Relaxed structures: P-62m Pd2Si(11-21) on P63/mmc Hf(10-11)

1 cell of Pd2Si(11-21) on 3 of Hf(10-11), with [2-1-1-3] along [1-10-1]; the film is strained by +2.3% and +0.3% in the plane and −1.2% along its normal. The learned potential PET-MAD placed the film on the substrate, for up to three pairs of terminations. DFT then relaxed up to 6 Å on each side of the interface, with the rest of the substrate held and the rest of the film rigid, and the same atoms of each slab alone.

The interface (30 Hf, 30 Pd and 15 Si atoms), relaxed in r2SCAN+rVV10:
75
Lattice="-4.7741 -5.7287 0 4.7741 -5.7287 0 0 0 35.84" pbc="T T F"
Hf 0.001 -10.298 6.871
Hf -1.591 -4.57 6.871
Hf 1.592 -4.57 6.871
Hf -3.187 -7.151 7.238
Hf -0.004 -7.151 7.238
Hf 3.179 -7.151 7.238
Hf -1.589 -9.029 9.122
Hf 1.594 -9.029 9.122
Hf 0.003 -3.3 9.122
Hf -1.594 -5.935 9.596
Hf 1.588 -5.935 9.596
Hf -0.003 -0.206 9.596
Hf 0 -7.722 11.609
Hf -1.591 -1.994 11.609
Hf 1.591 -1.994 11.609
Hf -3.183 -4.637 12.012
Hf 0 -4.637 12.012
Hf 3.183 -4.637 12.012
Hf 1.606 -6.394 13.997
Hf -0.001 -0.685 14.034
Hf -1.585 -6.413 14.056
Hf -0.03 -9.036 14.409
Hf -1.584 -3.314 14.412
Hf 1.576 -3.309 14.451
Hf 3.173 -5.172 16.44
Hf -3.171 -5.108 16.412
Hf 0.031 -5.169 16.473
Hf 1.549 -7.834 16.757
Hf -0.038 -2.104 16.807
Hf -1.623 -7.794 16.878
Si 1.744 -5.77 18.73
Si 1.542 -9.588 18.806
Pd -1.017 -9.901 18.876
Pd -1.279 -5.315 18.867
Pd -3.894 -6.289 18.964
Pd 0.95 -3.525 18.998
Pd -1.523 -1.989 19.15
Pd 0.377 -7.57 19.551
Si -2.067 -7.665 19.702
Si 4.056 -5.797 20.887
Si -0.654 -3.875 20.882
Pd 1.407 -5.419 21.171
Pd -3.469 -4.278 21.167
Pd -1.357 -9.183 21.541
Pd -1.343 -6.161 21.537
Pd 0.965 -1.967 21.485
Si 0.525 -7.688 22.044
Pd 2.965 -7.714 21.962
Si -2.924 -5.778 23.298
Si 1.828 -3.868 23.272
Pd 4.036 -5.487 23.396
Pd -0.733 -4.162 23.413
Pd 1.251 -6.165 23.847
Pd 1.255 -9.203 23.85
Pd -1.181 -7.689 23.893
Si 3.114 -7.684 24.407
Pd 0.801 -1.961 24.358
Si -0.4 -9.598 25.534
Si -0.398 -5.769 25.535
Pd -3 -5.421 25.798
Pd 1.772 -4.223 25.801
Pd 1.377 -7.678 26.219
Pd 3.805 -6.145 26.157
Pd -0.974 -3.495 26.158
Pd -1.433 -7.685 26.589
Si 0.894 -1.955 26.81
Pd -0.229 -9.884 27.984
Si 2.341 -5.747 28.041
Pd -0.23 -5.482 27.985
Si -2.435 -3.89 28.047
Pd -2.974 -6.199 28.521
Pd 1.798 -3.439 28.522
Pd -0.825 -1.96 28.467
Si -1.115 -7.685 28.966
Pd 1.221 -7.682 28.964

The strained slab of P-62m Pd2Si(11-21) alone (30 Pd and 15 Si atoms), relaxed in r2SCAN+rVV10:
45
Lattice="-4.7741 -5.7287 0 4.7741 -5.7287 0 0 0 23.04" pbc="T T F"
Pd -0.809 -10.05 6.505
Si 1.98 -5.713 6.484
Pd -0.787 -5.362 6.505
Si -2.762 -3.947 6.497
Pd -1.237 -1.953 6.75
Pd -3.506 -6.201 6.805
Pd 1.258 -3.45 6.804
Si -1.673 -7.698 6.945
Pd 0.753 -7.702 7.165
Si 4.136 -5.843 8.387
Si -0.642 -3.814 8.383
Pd 1.296 -5.386 8.815
Pd -3.476 -4.271 8.819
Pd -1.391 -9.176 9.046
Pd -1.392 -6.209 9.049
Pd 0.933 -1.964 9.168
Pd 2.909 -7.692 9.504
Si 0.482 -7.693 9.618
Si -2.891 -5.78 10.859
Pd 4.072 -5.499 10.914
Pd -0.705 -4.156 10.915
Si 1.881 -3.876 10.856
Pd 1.277 -9.209 11.413
Pd 1.273 -6.171 11.409
Pd -1.159 -7.694 11.456
Pd 0.824 -1.966 11.921
Si 3.136 -7.689 11.97
Si -0.378 -9.603 13.097
Si -0.376 -5.775 13.098
Pd -2.978 -5.426 13.361
Pd 1.794 -4.228 13.364
Pd 3.827 -6.151 13.72
Pd -0.952 -3.501 13.721
Pd 1.399 -7.684 13.782
Pd -1.411 -7.69 14.152
Si 0.916 -1.96 14.373
Pd -0.207 -9.889 15.547
Pd -0.208 -5.488 15.548
Si 2.363 -5.752 15.604
Si -2.413 -3.896 15.61
Pd -0.803 -1.966 16.029
Pd -2.952 -6.204 16.084
Pd 1.82 -3.445 16.085
Si -1.093 -7.691 16.529
Pd 1.243 -7.688 16.527
